Relaxed structures from a DFT study of these cases:
- a single W adatom on Si(111), with one CH3 on each top Si atom
- a 2-atom W cluster on Si(111), with one CH3 on each top Si atom
- a 3-atom W cluster on Si(111), with one CH3 on each top Si atom
- a 4-atom W cluster on Si(111), with one CH3 on each top Si atom
- a 5-atom W cluster on Si(111), with one CH3 on each top Si atom
- a 6-atom W cluster on Si(111), with one CH3 on each top Si atom

They can include metastable forms and reference structures, such as a clean host or a free molecule. Learned potentials proposed many of the starting structures, and made any amorphous part.

A slab (C9H36Si54W2), relaxed in r2SCAN+rVV10 with the first 27 atoms held:
101
Lattice="11.531 0 0 -5.7655 9.9861 0 0 0 29.4" pbc="T T F"
H 1.919 1.111 2
H 5.762 1.111 2
H 9.606 1.111 2
H -0.003 4.44 2
H 3.841 4.44 2
H 7.684 4.44 2
H -1.925 7.769 2
H 1.919 7.769 2
H 5.762 7.769 2
Si 1.919 1.111 3.496
Si 5.762 1.111 3.496
Si 9.606 1.111 3.496
Si -0.003 4.44 3.496
Si 3.841 4.44 3.496
Si 7.684 4.44 3.496
Si -1.925 7.769 3.496
Si 1.919 7.769 3.496
Si 5.762 7.769 3.496
Si 3.841 0.002 4.28
Si 7.684 0.002 4.28
Si 11.528 0.002 4.28
Si 1.919 3.33 4.28
Si 5.762 3.33 4.28
Si 9.606 3.33 4.28
Si -0.003 6.659 4.28
Si 3.841 6.659 4.28
Si 7.684 6.659 4.28
Si 3.84 0.001 6.63
Si 7.683 0.001 6.63
Si 11.526 -0.001 6.628
Si 1.919 3.329 6.629
Si 5.762 3.33 6.629
Si 9.604 3.33 6.628
Si -0.002 6.66 6.629
Si 3.841 6.66 6.628
Si 7.681 6.663 6.626
Si -0.004 2.218 7.406
Si 3.84 2.22 7.414
Si 7.683 2.22 7.413
Si 1.92 5.549 7.411
Si 5.763 5.55 7.411
Si -1.929 5.553 7.402
Si -3.848 8.88 7.416
Si -0.004 8.879 7.415
Si 3.839 8.878 7.416
Si -1.935 5.558 9.749
Si -0.003 2.21 9.755
Si 3.842 2.22 9.764
Si 7.683 2.22 9.764
Si 1.93 5.553 9.761
Si 5.763 5.552 9.76
Si -3.848 8.882 9.767
Si -0.001 8.878 9.766
Si 3.839 8.876 9.767
Si -0.008 4.441 10.498
Si 7.683 4.439 10.55
Si 1.921 1.115 10.56
Si 5.762 1.111 10.557
Si 9.604 1.111 10.555
Si 3.847 4.437 10.553
Si -1.925 7.772 10.553
Si 1.918 7.768 10.563
Si 5.762 7.769 10.556
C -0.061 4.444 12.417
C 1.903 1.124 12.463
C 5.761 1.109 12.463
C 9.602 1.106 12.462
C 3.87 4.436 12.457
C 7.689 4.44 12.458
C -1.936 7.773 12.46
C 1.908 7.753 12.468
C 5.755 7.763 12.462
H -1.097 4.325 12.743
H 0.891 0.976 12.846
H 8.588 0.992 12.849
H 0.555 3.615 12.801
H 4.489 3.62 12.835
H 8.282 3.611 12.85
H 6.675 4.337 12.849
H 0.341 5.399 12.786
H 4.275 5.374 12.843
H -2.949 7.645 12.844
H 4.741 7.639 12.847
H 2.528 0.326 12.867
H 6.356 0.282 12.854
H 10.204 0.285 12.853
H 4.747 1.008 12.852
H 6.179 2.038 12.855
H 10.009 2.037 12.862
H 2.269 2.07 12.869
H 2.869 4.314 12.884
H 8.104 5.37 12.85
H 2.475 6.909 12.867
H 6.364 6.946 12.853
H -1.319 6.968 12.863
H 0.89 7.674 12.854
H -1.547 8.715 12.851
H 2.343 8.67 12.871
H 6.154 8.698 12.859
W 0.414 4.423 15.082
W 2.375 4.316 15.851

A slab (C9H36Si54W2), relaxed in r2SCAN+rVV10 with the first 27 atoms held:
101
Lattice="11.531 0 0 -5.7655 9.9861 0 0 0 29.4" pbc="T T F"
H 1.919 1.111 2
H 5.762 1.111 2
H 9.606 1.111 2
H -0.003 4.44 2
H 3.841 4.44 2
H 7.684 4.44 2
H -1.925 7.769 2
H 1.919 7.769 2
H 5.762 7.769 2
Si 1.919 1.111 3.496
Si 5.762 1.111 3.496
Si 9.606 1.111 3.496
Si -0.003 4.44 3.496
Si 3.841 4.44 3.496
Si 7.684 4.44 3.496
Si -1.925 7.769 3.496
Si 1.919 7.769 3.496
Si 5.762 7.769 3.496
Si 3.841 0.002 4.28
Si 7.684 0.002 4.28
Si 11.528 0.002 4.28
Si 1.919 3.33 4.28
Si 5.762 3.33 4.28
Si 9.606 3.33 4.28
Si -0.003 6.659 4.28
Si 3.841 6.659 4.28
Si 7.684 6.659 4.28
Si 3.839 0.003 6.628
Si 7.682 0.003 6.63
Si 1.919 3.332 6.623
Si 5.766 3.331 6.63
Si 9.606 3.326 6.63
Si -3.844 6.659 6.628
Si -0.001 6.658 6.623
Si 3.84 6.657 6.623
Si 5.762 9.985 6.628
Si 0.001 2.219 7.406
Si 3.84 2.225 7.405
Si 7.685 2.22 7.429
Si -1.919 5.547 7.405
Si 1.919 5.549 7.409
Si 5.763 5.552 7.407
Si -3.846 8.877 7.413
Si -0.006 8.875 7.407
Si 3.837 8.874 7.405
Si 0.01 2.224 9.754
Si 3.835 2.228 9.751
Si 7.686 2.22 9.791
Si 1.921 5.549 9.757
Si -1.912 5.552 9.751
Si 5.756 5.556 9.754
Si -3.845 8.878 9.763
Si -0.003 8.867 9.754
Si 3.84 8.867 9.751
Si 5.746 1.101 10.526
Si 9.626 1.099 10.525
Si 7.687 4.46 10.526
Si 1.927 1.11 10.554
Si 0.004 4.436 10.554
Si 3.843 4.445 10.554
Si -1.926 7.763 10.554
Si 1.916 7.765 10.554
Si 5.762 7.773 10.554
C 9.684 1.044 12.425
C 5.666 1.076 12.425
C 7.703 4.539 12.426
C 1.971 1.12 12.46
C 0.046 4.403 12.456
C 3.848 4.499 12.456
C -1.941 7.717 12.46
C 1.863 7.744 12.456
C 5.727 7.807 12.46
H 2.507 0.249 12.84
H 10.485 0.405 12.799
H 8.756 0.596 12.833
H 4.711 0.701 12.794
H 2.477 2.012 12.835
H 5.741 2.103 12.836
H 0.706 3.607 12.807
H 8.554 3.96 12.838
H 4.201 5.47 12.807
H 7.853 5.553 12.798
H -1.421 6.834 12.834
H 0.844 7.567 12.803
H -2.965 7.684 12.837
H 4.701 7.801 12.83
H 6.213 8.707 12.841
H 6.446 0.437 12.871
H 0.967 1.105 12.886
H 9.845 2.039 12.869
H 4.498 3.74 12.893
H -0.939 4.221 12.889
H 6.759 4.18 12.866
H 2.845 4.345 12.857
H 0.416 5.346 12.861
H 6.24 6.946 12.89
H 2.495 6.952 12.861
H -1.457 8.595 12.89
H 2.195 8.687 12.893
W 7.683 2.217 14.036
W 7.678 2.213 16.146

A slab (C9H36Si54W2), relaxed in r2SCAN+rVV10 with the first 27 atoms held:
101
Lattice="11.531 0 0 -5.7655 9.9861 0 0 0 29.4" pbc="T T F"
H 1.919 1.111 2
H 5.762 1.111 2
H 9.606 1.111 2
H -0.003 4.44 2
H 3.841 4.44 2
H 7.684 4.44 2
H -1.925 7.769 2
H 1.919 7.769 2
H 5.762 7.769 2
Si 1.919 1.111 3.496
Si 5.762 1.111 3.496
Si 9.606 1.111 3.496
Si -0.003 4.44 3.496
Si 3.841 4.44 3.496
Si 7.684 4.44 3.496
Si -1.925 7.769 3.496
Si 1.919 7.769 3.496
Si 5.762 7.769 3.496
Si 3.841 0.002 4.28
Si 7.684 0.002 4.28
Si 11.528 0.002 4.28
Si 1.919 3.33 4.28
Si 5.762 3.33 4.28
Si 9.606 3.33 4.28
Si -0.003 6.659 4.28
Si 3.841 6.659 4.28
Si 7.684 6.659 4.28
Si 0 0.003 6.632
Si 7.683 0.004 6.625
Si 1.921 3.331 6.629
Si 5.764 3.33 6.625
Si 9.604 3.329 6.625
Si -0.005 6.657 6.629
Si 3.838 6.661 6.629
Si 7.681 6.661 6.632
Si -1.926 9.985 6.632
Si -0.004 2.225 7.409
Si 3.845 2.219 7.407
Si 7.683 2.221 7.411
Si -1.93 5.546 7.407
Si 1.918 5.55 7.415
Si 5.758 5.548 7.409
Si -3.847 8.878 7.431
Si 0 8.877 7.409
Si 3.839 8.883 7.407
Si -0.012 2.229 9.757
Si 3.85 2.224 9.755
Si 7.684 2.221 9.761
Si -1.928 5.54 9.755
Si 5.76 5.539 9.757
Si 1.918 5.55 9.766
Si -3.847 8.879 9.793
Si 0.007 8.882 9.757
Si 3.832 8.886 9.755
Si 1.919 1.132 10.53
Si -1.908 7.758 10.531
Si 5.744 7.759 10.53
Si 5.766 1.109 10.558
Si 9.606 1.117 10.557
Si -0.006 4.445 10.558
Si 3.837 4.436 10.557
Si 7.679 4.438 10.558
Si 1.923 7.769 10.557
C 1.936 1.21 12.431
C -1.855 7.701 12.431
C 5.662 7.738 12.43
C 5.807 1.076 12.46
C 9.61 1.171 12.46
C 3.819 4.393 12.463
C 7.623 4.418 12.46
C -0.042 4.476 12.464
C 1.963 7.777 12.464
H 6.477 0.29 12.812
H 2.784 0.625 12.84
H 9.946 2.149 12.81
H 2.092 2.223 12.803
H 4.344 3.513 12.84
H 6.603 4.241 12.806
H 2.795 4.354 12.839
H -1.069 4.469 12.834
H 0.443 5.377 12.847
H 2.5 6.907 12.845
H -1.058 7.058 12.806
H -2.787 7.26 12.833
H 4.705 7.368 12.798
H 2.467 8.669 12.841
H 5.742 8.765 12.837
H 10.274 0.424 12.897
H 0.991 0.855 12.871
H 4.824 0.881 12.892
H 8.61 1 12.861
H 6.164 2.023 12.865
H 0.472 3.615 12.892
H 8.254 3.626 12.868
H 4.297 5.274 12.893
H 7.954 5.362 12.896
H 6.439 7.097 12.877
H 0.959 7.759 12.887
H -1.691 8.696 12.876
W -3.857 8.878 14.068
W -3.869 8.877 16.178

A slab (C9H36Si54W2), relaxed in PBEsol with the first 27 atoms held:
101
Lattice="11.531 0 0 -5.7655 9.9861 0 0 0 29.4" pbc="T T F"
H 1.919 1.111 2
H 5.762 1.111 2
H 9.606 1.111 2
H -0.003 4.44 2
H 3.841 4.44 2
H 7.684 4.44 2
H -1.925 7.769 2
H 1.919 7.769 2
H 5.762 7.769 2
Si 1.919 1.111 3.496
Si 5.762 1.111 3.496
Si 9.606 1.111 3.496
Si -0.003 4.44 3.496
Si 3.841 4.44 3.496
Si 7.684 4.44 3.496
Si -1.925 7.769 3.496
Si 1.919 7.769 3.496
Si 5.762 7.769 3.496
Si 3.841 0.002 4.28
Si 7.684 0.002 4.28
Si 11.528 0.002 4.28
Si 1.919 3.33 4.28
Si 5.762 3.33 4.28
Si 9.606 3.33 4.28
Si -0.003 6.659 4.28
Si 3.841 6.659 4.28
Si 7.684 6.659 4.28
Si 3.841 0.002 6.626
Si 7.684 0.001 6.625
Si 11.527 -0.001 6.625
Si 1.92 3.329 6.626
Si 5.762 3.33 6.625
Si 9.605 3.33 6.625
Si 0 6.66 6.626
Si 3.841 6.659 6.625
Si 7.682 6.663 6.622
Si -0.004 2.219 7.401
Si 3.841 2.22 7.409
Si 7.684 2.22 7.406
Si 1.921 5.548 7.409
Si 5.764 5.55 7.403
Si -1.927 5.553 7.396
Si -3.847 8.88 7.408
Si -0.003 8.878 7.408
Si 3.839 8.877 7.408
Si -0.001 2.207 9.748
Si -1.936 5.559 9.74
Si 5.762 5.551 9.749
Si 3.843 2.22 9.757
Si 7.684 2.219 9.753
Si 1.934 5.554 9.759
Si -3.848 8.882 9.756
Si 0 8.877 9.755
Si 3.84 8.876 9.756
Si 5.764 1.11 10.546
Si 9.604 1.109 10.544
Si -0.006 4.44 10.487
Si 3.851 4.435 10.55
Si 7.683 4.439 10.537
Si -1.925 7.774 10.542
Si 5.764 7.768 10.544
Si 1.923 1.114 10.552
Si 1.919 7.769 10.554
C -0.087 4.442 12.41
C 7.692 4.44 12.444
C -1.938 7.782 12.448
C 5.759 7.764 12.448
C 1.901 1.119 12.454
C 5.769 1.106 12.45
C 9.6 1.099 12.45
C 3.906 4.441 12.451
C 1.91 7.758 12.457
H -1.141 4.297 12.7
H 6.398 0.291 12.84
H 10.239 0.29 12.84
H 0.888 0.915 12.834
H 8.581 0.943 12.837
H 4.75 0.97 12.846
H 6.16 2.057 12.844
H 0.56 3.61 12.793
H 4.564 3.637 12.816
H 8.318 3.623 12.837
H 6.673 4.302 12.84
H 0.294 5.426 12.776
H 4.299 5.401 12.823
H 8.081 5.393 12.837
H 6.404 6.963 12.841
H -2.955 7.614 12.834
H 0.886 7.649 12.848
H 4.741 7.603 12.838
H 6.129 8.723 12.845
H -1.585 8.751 12.835
H 2.572 0.344 12.857
H 9.977 2.05 12.86
H 2.217 2.09 12.873
H 2.91 4.29 12.922
H 2.504 6.922 12.862
H -1.282 6.999 12.861
H 2.323 8.696 12.86
W 0.347 4.414 14.9
W 2.245 4.313 15.623

A slab (C9H36Si54W2), relaxed in rev-vdW-DF2 with the first 27 atoms held:
101
Lattice="11.531 0 0 -5.7655 9.9861 0 0 0 29.4" pbc="T T F"
H 1.919 1.111 2
H 5.762 1.111 2
H 9.606 1.111 2
H -0.003 4.44 2
H 3.841 4.44 2
H 7.684 4.44 2
H -1.925 7.769 2
H 1.919 7.769 2
H 5.762 7.769 2
Si 1.919 1.111 3.496
Si 5.762 1.111 3.496
Si 9.606 1.111 3.496
Si -0.003 4.44 3.496
Si 3.841 4.44 3.496
Si 7.684 4.44 3.496
Si -1.925 7.769 3.496
Si 1.919 7.769 3.496
Si 5.762 7.769 3.496
Si 3.841 0.002 4.28
Si 7.684 0.002 4.28
Si 11.528 0.002 4.28
Si 1.919 3.33 4.28
Si 5.762 3.33 4.28
Si 9.606 3.33 4.28
Si -0.003 6.659 4.28
Si 3.841 6.659 4.28
Si 7.684 6.659 4.28
Si 3.841 0.001 6.636
Si 7.684 0.001 6.637
Si 11.527 0 6.636
Si 1.92 3.329 6.637
Si 5.763 3.33 6.636
Si 9.605 3.33 6.636
Si -0.001 6.66 6.636
Si 3.842 6.659 6.636
Si 7.683 6.662 6.633
Si -0.003 2.219 7.424
Si 3.841 2.219 7.429
Si 7.684 2.22 7.429
Si 1.92 5.549 7.428
Si -1.927 5.552 7.42
Si 5.764 5.55 7.426
Si -3.847 8.88 7.431
Si -0.003 8.878 7.431
Si 3.84 8.878 7.431
Si -0.001 2.209 9.78
Si 3.843 2.219 9.785
Si 7.684 2.219 9.787
Si -1.933 5.557 9.775
Si 1.932 5.554 9.787
Si 5.764 5.551 9.781
Si -3.848 8.881 9.789
Si 0 8.878 9.788
Si 3.841 8.876 9.789
Si -0.003 4.44 10.534
Si 1.923 1.113 10.587
Si 5.763 1.11 10.585
Si 9.605 1.11 10.584
Si 3.849 4.436 10.58
Si 7.684 4.439 10.578
Si -1.924 7.772 10.582
Si 1.919 7.769 10.59
Si 5.763 7.767 10.584
C 1.907 1.125 12.5
C 5.766 1.109 12.501
C 9.604 1.104 12.5
C -0.071 4.443 12.466
C 3.881 4.437 12.49
C 7.689 4.44 12.496
C -1.934 7.778 12.498
C 1.914 7.755 12.505
C 5.758 7.764 12.499
H -1.117 4.305 12.774
H 0.311 5.414 12.839
H 2.562 0.34 12.905
H 6.383 0.288 12.893
H 10.232 0.292 12.893
H 0.894 0.946 12.888
H 4.747 0.986 12.896
H 8.586 0.963 12.891
H 2.249 2.089 12.905
H 6.168 2.053 12.895
H 9.991 2.051 12.903
H 0.56 3.617 12.859
H 4.524 3.629 12.868
H 8.303 3.618 12.89
H 2.88 4.294 12.933
H 6.671 4.316 12.891
H 4.274 5.39 12.874
H 8.089 5.386 12.89
H 2.505 6.918 12.904
H -1.291 6.984 12.904
H 6.391 6.955 12.893
H -2.95 7.624 12.887
H 4.741 7.617 12.89
H 0.892 7.653 12.897
H -1.565 8.737 12.888
H 2.333 8.688 12.909
H 6.14 8.715 12.897
W 0.334 4.408 15.144
W 2.222 4.309 15.916

A slab (C9H36Si54W2), relaxed in PBEsol with the first 27 atoms held:
101
Lattice="11.531 0 0 -5.7655 9.9861 0 0 0 29.4" pbc="T T F"
H 1.919 1.111 2
H 5.762 1.111 2
H 9.606 1.111 2
H -0.003 4.44 2
H 3.841 4.44 2
H 7.684 4.44 2
H -1.925 7.769 2
H 1.919 7.769 2
H 5.762 7.769 2
Si 1.919 1.111 3.496
Si 5.762 1.111 3.496
Si 9.606 1.111 3.496
Si -0.003 4.44 3.496
Si 3.841 4.44 3.496
Si 7.684 4.44 3.496
Si -1.925 7.769 3.496
Si 1.919 7.769 3.496
Si 5.762 7.769 3.496
Si 3.841 0.002 4.28
Si 7.684 0.002 4.28
Si 11.528 0.002 4.28
Si 1.919 3.33 4.28
Si 5.762 3.33 4.28
Si 9.606 3.33 4.28
Si -0.003 6.659 4.28
Si 3.841 6.659 4.28
Si 7.684 6.659 4.28
Si 3.838 0.005 6.625
Si 7.681 0.004 6.628
Si 1.918 3.333 6.621
Si 5.766 3.332 6.628
Si 9.606 3.326 6.628
Si -3.843 6.66 6.625
Si 0 6.658 6.621
Si 3.838 6.657 6.621
Si 5.761 9.985 6.625
Si 0.001 2.219 7.401
Si 3.84 2.227 7.4
Si 7.684 2.221 7.426
Si -1.919 5.547 7.4
Si 1.919 5.55 7.408
Si 5.762 5.554 7.401
Si -3.847 8.878 7.406
Si -0.007 8.876 7.401
Si 3.836 8.875 7.4
Si 0.009 2.225 9.746
Si 3.831 2.231 9.745
Si -1.911 5.553 9.745
Si 5.753 5.558 9.746
Si -0.005 8.866 9.746
Si 3.837 8.865 9.745
Si 7.684 2.221 9.788
Si 1.919 5.55 9.756
Si -3.846 8.878 9.753
Si 1.924 1.109 10.546
Si 5.742 1.101 10.515
Si 9.625 1.099 10.515
Si 7.686 4.463 10.515
Si -1.929 7.765 10.546
Si 5.762 7.775 10.546
Si 0.002 4.436 10.55
Si 3.842 4.446 10.55
Si 1.913 7.767 10.55
C 5.684 1.083 12.413
C 9.671 1.058 12.413
C 7.699 4.523 12.413
C 1.976 1.117 12.451
C 0.047 4.389 12.451
C 3.859 4.509 12.451
C -1.948 7.716 12.451
C 1.849 7.751 12.451
C 5.728 7.815 12.451
H 2.559 0.262 12.827
H 8.767 0.533 12.85
H 10.508 0.469 12.819
H 4.755 0.654 12.819
H 2.448 2.038 12.827
H 5.681 2.129 12.849
H 0.767 3.63 12.793
H 8.606 4.002 12.85
H 4.154 5.514 12.793
H 7.793 5.543 12.819
H -1.386 6.847 12.827
H 0.831 7.505 12.792
H -2.981 7.638 12.826
H 4.694 7.764 12.826
H 6.178 8.747 12.827
H 6.507 0.468 12.871
H 0.967 1.055 12.886
H 9.792 2.079 12.87
H 4.574 3.795 12.894
H -0.93 4.13 12.893
H 6.754 4.119 12.87
H 2.864 4.29 12.868
H 0.358 5.36 12.868
H 2.535 6.998 12.868
H 6.286 6.972 12.886
H -1.5 8.622 12.886
H 2.111 8.727 12.893
W 7.684 2.221 13.622
W 7.684 2.221 15.667

A slab (C9H36Si54W2), relaxed in rev-vdW-DF2 with the first 27 atoms held:
101
Lattice="11.531 0 0 -5.7655 9.9861 0 0 0 29.4" pbc="T T F"
H 1.919 1.111 2
H 5.762 1.111 2
H 9.606 1.111 2
H -0.003 4.44 2
H 3.841 4.44 2
H 7.684 4.44 2
H -1.925 7.769 2
H 1.919 7.769 2
H 5.762 7.769 2
Si 1.919 1.111 3.496
Si 5.762 1.111 3.496
Si 9.606 1.111 3.496
Si -0.003 4.44 3.496
Si 3.841 4.44 3.496
Si 7.684 4.44 3.496
Si -1.925 7.769 3.496
Si 1.919 7.769 3.496
Si 5.762 7.769 3.496
Si 3.841 0.002 4.28
Si 7.684 0.002 4.28
Si 11.528 0.002 4.28
Si 1.919 3.33 4.28
Si 5.762 3.33 4.28
Si 9.606 3.33 4.28
Si -0.003 6.659 4.28
Si 3.841 6.659 4.28
Si 7.684 6.659 4.28
Si 3.838 0.004 6.637
Si 7.681 0.004 6.639
Si 1.919 3.333 6.632
Si 5.766 3.332 6.639
Si 9.606 3.326 6.639
Si -3.844 6.66 6.637
Si -0.001 6.658 6.632
Si 3.838 6.658 6.632
Si 5.762 9.985 6.637
Si 0.001 2.219 7.424
Si 3.84 2.226 7.422
Si 7.684 2.221 7.449
Si -1.92 5.547 7.422
Si 1.919 5.55 7.428
Si 5.762 5.554 7.423
Si -3.847 8.878 7.432
Si -0.007 8.875 7.423
Si 3.836 8.875 7.422
Si 0.01 2.224 9.778
Si 3.832 2.23 9.777
Si 7.684 2.221 9.821
Si 1.919 5.55 9.785
Si -1.912 5.552 9.776
Si 5.753 5.559 9.778
Si -3.846 8.878 9.79
Si -0.006 8.865 9.778
Si 3.837 8.866 9.776
Si 1.926 1.111 10.587
Si 5.742 1.1 10.555
Si 9.626 1.099 10.555
Si 0.002 4.436 10.587
Si 3.842 4.447 10.587
Si 7.685 4.464 10.555
Si -1.929 7.763 10.587
Si 1.913 7.766 10.587
Si 5.76 7.775 10.587
C 1.978 1.123 12.503
C 5.667 1.069 12.463
C 9.69 1.05 12.463
C 0.045 4.397 12.499
C 3.853 4.503 12.499
C 7.695 4.543 12.463
C -1.944 7.711 12.503
C 1.857 7.749 12.499
C 5.722 7.814 12.503
H 10.519 0.441 12.85
H 4.725 0.657 12.85
H 0.736 3.618 12.849
H 4.18 5.493 12.849
H 7.81 5.565 12.85
H 0.836 7.538 12.848
H 2.535 0.255 12.883
H 6.477 0.446 12.906
H 8.776 0.559 12.886
H 0.97 1.091 12.939
H 2.475 2.03 12.877
H 5.7 2.107 12.886
H 9.825 2.064 12.906
H 4.538 3.762 12.937
H 8.578 3.996 12.886
H -0.941 4.178 12.936
H 6.75 4.154 12.906
H 2.852 4.315 12.91
H 0.385 5.357 12.911
H -1.406 6.828 12.877
H 2.519 6.975 12.911
H 6.252 6.957 12.939
H -2.975 7.661 12.883
H 4.688 7.792 12.876
H -1.47 8.6 12.939
H 2.157 8.712 12.936
H 6.196 8.73 12.884
W 7.685 2.222 13.918
W 7.687 2.226 15.966

A slab (C9H36Si54W3), relaxed in r2SCAN+rVV10 with the first 27 atoms held:
102
Lattice="11.531 0 0 -5.7655 9.9861 0 0 0 29.4" pbc="T T F"
H 1.919 1.111 2
H 5.762 1.111 2
H 9.606 1.111 2
H -0.003 4.44 2
H 3.841 4.44 2
H 7.684 4.44 2
H -1.925 7.769 2
H 1.919 7.769 2
H 5.762 7.769 2
Si 1.919 1.111 3.496
Si 5.762 1.111 3.496
Si 9.606 1.111 3.496
Si -0.003 4.44 3.496
Si 3.841 4.44 3.496
Si 7.684 4.44 3.496
Si -1.925 7.769 3.496
Si 1.919 7.769 3.496
Si 5.762 7.769 3.496
Si 3.841 0.002 4.28
Si 7.684 0.002 4.28
Si 11.528 0.002 4.28
Si 1.919 3.33 4.28
Si 5.762 3.33 4.28
Si 9.606 3.33 4.28
Si -0.003 6.659 4.28
Si 3.841 6.659 4.28
Si 7.684 6.659 4.28
Si 3.84 0.005 6.632
Si 7.686 0.004 6.63
Si 11.522 0.007 6.629
Si 1.916 3.332 6.632
Si 5.76 3.332 6.632
Si 9.603 3.33 6.632
Si -0.005 6.659 6.632
Si 3.837 6.66 6.632
Si 7.679 6.66 6.632
Si -0.008 2.225 7.427
Si 3.836 2.225 7.427
Si 7.679 2.222 7.426
Si -1.931 5.551 7.423
Si 1.914 5.551 7.428
Si 5.756 5.552 7.427
Si -3.855 8.884 7.414
Si -0.004 8.882 7.418
Si 3.838 8.88 7.427
Si -0.011 2.228 9.779
Si 3.837 2.228 9.779
Si 7.682 2.224 9.778
Si -1.932 5.537 9.775
Si 1.913 5.554 9.779
Si 5.756 5.553 9.779
Si -3.864 8.891 9.763
Si 0.011 8.889 9.768
Si 3.84 8.883 9.779
Si -1.93 7.777 10.503
Si 1.911 1.122 10.573
Si 5.755 1.118 10.577
Si 9.6 1.115 10.58
Si -0.009 4.446 10.584
Si 3.832 4.447 10.581
Si 7.67 4.441 10.58
Si 1.92 7.771 10.579
Si 5.758 7.77 10.58
C -1.969 7.835 12.427
C 1.893 1.129 12.481
C 5.741 1.102 12.485
C 9.59 1.115 12.484
C 3.825 4.443 12.486
C 7.66 4.423 12.482
C -0.031 4.452 12.486
C 1.933 7.771 12.479
C 5.771 7.775 12.484
H -1.588 8.818 12.728
H -1.315 7.032 12.818
H -3.002 7.695 12.756
H 2.501 0.318 12.887
H 6.317 0.262 12.879
H 10.211 0.308 12.877
H 0.879 1.01 12.864
H 4.72 1.023 12.866
H 8.579 0.976 12.87
H 6.171 2.021 12.886
H 2.289 2.07 12.867
H 9.973 2.058 12.877
H 0.584 3.646 12.889
H 4.417 3.613 12.877
H 8.27 3.604 12.867
H -1.044 4.327 12.877
H 2.809 4.348 12.874
H 6.646 4.296 12.864
H 8.056 5.348 12.91
H 0.351 5.394 12.888
H 4.248 5.369 12.88
H 2.575 6.975 12.86
H 6.401 6.977 12.885
H 0.941 7.61 12.908
H 4.765 7.634 12.883
H 2.31 8.718 12.871
H 6.149 8.723 12.871
W -1.736 7.607 15.015
W -0.225 6.295 16.006
W -2.555 5.809 16.065

A slab (C9H36Si54W3), relaxed in r2SCAN+rVV10 with the first 27 atoms held:
102
Lattice="11.531 0 0 -5.7655 9.9861 0 0 0 29.4" pbc="T T F"
H 1.919 1.111 2
H 5.762 1.111 2
H 9.606 1.111 2
H -0.003 4.44 2
H 3.841 4.44 2
H 7.684 4.44 2
H -1.925 7.769 2
H 1.919 7.769 2
H 5.762 7.769 2
Si 1.919 1.111 3.496
Si 5.762 1.111 3.496
Si 9.606 1.111 3.496
Si -0.003 4.44 3.496
Si 3.841 4.44 3.496
Si 7.684 4.44 3.496
Si -1.925 7.769 3.496
Si 1.919 7.769 3.496
Si 5.762 7.769 3.496
Si 3.841 0.002 4.28
Si 7.684 0.002 4.28
Si 11.528 0.002 4.28
Si 1.919 3.33 4.28
Si 5.762 3.33 4.28
Si 9.606 3.33 4.28
Si -0.003 6.659 4.28
Si 3.841 6.659 4.28
Si 7.684 6.659 4.28
Si 7.684 0.002 6.628
Si 11.529 0.002 6.628
Si 1.917 3.33 6.628
Si 5.764 3.329 6.628
Si 9.606 3.33 6.629
Si -3.844 6.658 6.628
Si -0.005 6.66 6.628
Si 3.841 6.661 6.628
Si -1.925 9.983 6.624
Si -0.004 2.22 7.415
Si 3.839 2.215 7.4
Si 7.685 2.22 7.415
Si -1.924 5.548 7.416
Si 5.764 5.549 7.408
Si 1.918 5.551 7.408
Si -3.847 8.877 7.412
Si -0.003 8.879 7.412
Si 3.841 8.88 7.412
Si 3.84 2.204 9.745
Si -0.005 2.222 9.765
Si 7.688 2.222 9.765
Si -1.923 5.55 9.767
Si 1.907 5.561 9.757
Si 5.778 5.558 9.757
Si -3.845 8.876 9.76
Si -0.003 8.878 9.761
Si 3.841 8.882 9.759
Si 3.841 4.436 10.481
Si 1.916 1.108 10.551
Si 5.766 1.112 10.552
Si 9.607 1.111 10.561
Si -0.002 4.438 10.561
Si 7.688 4.438 10.561
Si -1.923 7.769 10.556
Si 1.922 7.777 10.554
Si 5.761 7.775 10.551
C 3.82 4.361 12.407
C 1.91 1.089 12.457
C 5.754 1.121 12.459
C 9.604 1.109 12.466
C 0.013 4.439 12.468
C 7.692 4.444 12.466
C -1.919 7.767 12.462
C 1.912 7.795 12.456
C 5.765 7.761 12.453
H 4.433 3.506 12.718
H 2.781 4.233 12.732
H 2.525 0.275 12.844
H 0.897 0.953 12.839
H 4.74 1.003 12.846
H 4.243 5.307 12.805
H 6.39 6.951 12.836
H 0.897 7.671 12.84
H 2.304 8.739 12.839
H 6.358 0.304 12.857
H 10.182 0.273 12.863
H 8.588 1.023 12.854
H 2.294 2.024 12.871
H 10.033 2.032 12.859
H 6.162 2.055 12.853
H 0.583 3.593 12.859
H 8.283 3.615 12.86
H -1 4.364 12.867
H 6.684 4.358 12.879
H 0.462 5.352 12.864
H 8.12 5.371 12.853
H -1.308 6.951 12.85
H 2.523 6.995 12.886
H -2.93 7.646 12.855
H 4.763 7.617 12.864
H -1.516 8.703 12.853
H 6.153 8.7 12.853
W 3.923 4.694 14.952
W 2.799 6.392 15.986
W 5.038 6.405 15.965
